Relaxed crystal structures

MgCoSi2O6 (C2/c), relaxed in r2SCAN+U:
{"group": "C2/c", "cell": {"a": 9.439, "b": 8.893, "c": 5.027, "beta": 103.71}, "sites": [["Mg", "4e", 0, 0.9044, 0.25], ["Co", "4e", 0, 0.2695, 0.25], ["Si", "8f", 0.2985, 0.0893, 0.2222], ["O", "8f", 0.1217, 0.089, 0.1419], ["O", "8f", 0.3781, 0.2366, 0.3666], ["O", "8f", 0.3528, 0.0537, 0.9365]]}

ZnCoSi2O6 (R3), relaxed in r2SCAN+U:
{"group": "R3", "cell": {"a": 14.555, "c": 7.762}, "sites": [["Zn", "9b", 0.4175, 0.4026, 0.063], ["Co", "9b", 0.5843, 0.5973, 0.92], ["Si", "9b", 0.1804, 0.2037, 0.047], ["Si", "9b", 0.821, 0.7979, 0.934], ["O", "9b", 0.0894, 0.1826, 0.9028], ["O", "9b", 0.9145, 0.8239, 0.0759], ["O", "9b", 0.2957, 0.2828, 0.9615], ["O", "9b", 0.7088, 0.7142, 0.0241], ["O", "9b", 0.16, 0.2534, 0.2212], ["O", "9b", 0.8424, 0.7499, 0.7584]]}

CoTiAs2O6 (I-42d), relaxed in r2SCAN+U:
{"group": "I-42d", "cell": {"a": 10.647, "c": 10.311}, "sites": [["Ti", "8d", 0.7816, 0.25, 0.125], ["Co", "8d", 0.0668, 0.25, 0.125], ["As", "16e", 0.9443, 0.2954, 0.8467], ["O", "16e", 0.9244, 0.2164, 0.0011], ["O", "16e", 0.0847, 0.2204, 0.8067], ["O", "16e", 0.8384, 0.1909, 0.7607]]}

CoZrAs2O6 (I-42d), relaxed in r2SCAN+U:
{"group": "I-42d", "cell": {"a": 10.966, "c": 10.877}, "sites": [["Zr", "8d", 0.7754, 0.25, 0.125], ["Co", "8d", 0.0668, 0.25, 0.125], ["As", "16e", 0.9378, 0.3, 0.8551], ["O", "16e", 0.928, 0.2272, 1.0047], ["O", "16e", 0.0761, 0.2358, 0.8138], ["O", "16e", 0.8377, 0.1933, 0.7752]]}

CoTiSb2O6 (I-42d), relaxed in r2SCAN+U:
{"group": "I-42d", "cell": {"a": 10.924, "c": 10.405}, "sites": [["Ti", "8d", 0.7931, 0.25, 0.125], ["Co", "8d", 0.0674, 0.25, 0.125], ["Sb", "16e", 0.9459, 0.2988, 0.8402], ["O", "16e", 0.9289, 0.2085, 0.0045], ["O", "16e", 0.0944, 0.2113, 0.7924], ["O", "16e", 0.8306, 0.1837, 0.7528]]}

CoSnAs2O6 (I-42d), relaxed in r2SCAN+U:
{"group": "I-42d", "cell": {"a": 10.906, "c": 10.365}, "sites": [["Sn", "8d", 0.7838, 0.25, 0.125], ["Co", "8d", 0.0667, 0.25, 0.125], ["As", "16e", 0.949, 0.2879, 0.843], ["O", "16e", 0.9302, 0.213, 0.9994], ["O", "16e", 0.0804, 0.2084, 0.7982], ["O", "16e", 0.8398, 0.1858, 0.7623]]}

CoVAs2O6 (P4122), relaxed in r2SCAN+U:
{"group": "P4_122", "cell": {"a": 5.369, "c": 23.285}, "sites": [["V", "4a", 0, 0.1287, 0], ["O", "4a", 0, 0.4236, 0], ["O", "4b", 0.5, 0.6804, 0], ["Co", "4c", -0.0168, -0.0168, 0.375], ["As", "8d", 0.4992, 0.8193, 0.0687], ["O", "8d", 0.2328, 0.0169, 0.0623], ["O", "8d", 0.7503, 0.0331, 0.0601]]}

CoTiAs2O6 (R3), relaxed in r2SCAN+U:
{"group": "R3", "cell": {"a": 4.953, "c": 20.051}, "sites": [["Ti", "3a", 0, 0, 0.3333], ["Co", "3a", 0, 0, 0.6668], ["As", "3a", 0, 0, 0.0971], ["As", "3a", 0, 0, 0.903], ["O", "9b", 0.3113, 0.9813, 0.0557], ["O", "9b", 0.0181, 0.6883, 0.9444]]}

CoSiAs2O6 (Ima2), relaxed in r2SCAN+U:
{"group": "Ima2", "cell": {"a": 5.421, "b": 15.011, "c": 7.732}, "sites": [["Co", "4a", 0, 0, 0.274], ["Si", "4b", 0.25, 0.0461, -0.1028], ["As", "4b", 0.25, 0.2379, 0.0035], ["As", "4b", 0.25, 0.6546, 1.0334], ["O", "4a", 0, 0, -0.1804], ["O", "4b", 0.25, 0.0386, 0.1056], ["O", "4b", 0.25, 0.1511, 0.8403], ["O", "8c", 0.0027, 0.3003, 0.9059], ["O", "4b", 0.25, 0.5529, 0.9209]]}

CoTiAs2O6 (P42/n), relaxed in r2SCAN+U:
{"group": "P4_2/n", "origin": 2, "cell": {"a": 15.378, "c": 5.84}, "sites": [["Ti", "8g", 0.9541, 0.0606, 0.1357], ["Co", "8g", 0.9406, 0.0633, 0.6268], ["As", "8g", 0.9933, 0.256, 0.3853], ["As", "8g", 0.8828, 0.2563, 0.8758], ["O", "8g", 0.027, 0.0721, 0.369], ["O", "8g", 0.0318, 0.0612, 0.8881], ["O", "8g", 0.8498, 0.0553, 0.3654], ["O", "8g", 0.8509, 0.0679, 0.8886], ["O", "8g", 0.9386, 0.2027, 0.1284], ["O", "8g", 0.9326, 0.2024, 0.6239]]}

CoMoAs2O6 (I-42d), relaxed in r2SCAN+U:
{"group": "I-42d", "cell": {"a": 10.863, "c": 10.283}, "sites": [["Mo", "8d", 0.7885, 0.25, 0.125], ["Co", "8d", 0.0729, 0.25, 0.125], ["As", "16e", 0.9476, 0.2914, 0.8424], ["O", "16e", 0.9337, 0.2155, -0.0004], ["O", "16e", 0.0858, 0.2206, 0.7962], ["O", "16e", 0.8423, 0.1881, 0.7614]]}

CoTiAs2O6 (I-42d), relaxed in HSE06:
{"group": "I-42d", "cell": {"a": 10.63, "c": 10.327}, "sites": [["Ti", "8d", 0.7807, 0.25, 0.125], ["Co", "8d", 0.067, 0.25, 0.125], ["As", "16e", 0.9435, 0.2965, 0.8481], ["O", "16e", 0.9236, 0.2185, 0.0021], ["O", "16e", 0.0849, 0.2226, 0.8099], ["O", "16e", 0.8384, 0.1924, 0.7619]]}

CoTiAs2O6 (P21/c), relaxed in r2SCAN+U:
{"group": "P2_1/n", "cell": {"a": 5.035, "b": 5.842, "c": 7.539, "beta": 89.19}, "sites": [["Ti", "2b", 0.5, 0, 0], ["Co", "2c", 0, 0.5, 0], ["As", "4e", 0.9797, 0.003, 0.2516], ["O", "4e", 0.3365, 0.0517, 0.2392], ["O", "4e", 0.8396, 0.1689, 0.069], ["O", "4e", 0.8661, 0.2008, 0.4267]]}

CoTiAs2O6 (P-31c), relaxed in r2SCAN+U:
{"group": "P-31c", "cell": {"a": 4.952, "c": 13.471}, "sites": [["Co", "2a", 0, 0, 0.25], ["Ti", "2c", "1/3", "2/3", 0.25], ["As", "4f", "2/3", "1/3", 0.3945], ["O", "12i", 0.3551, 0.3516, 0.3328]]}
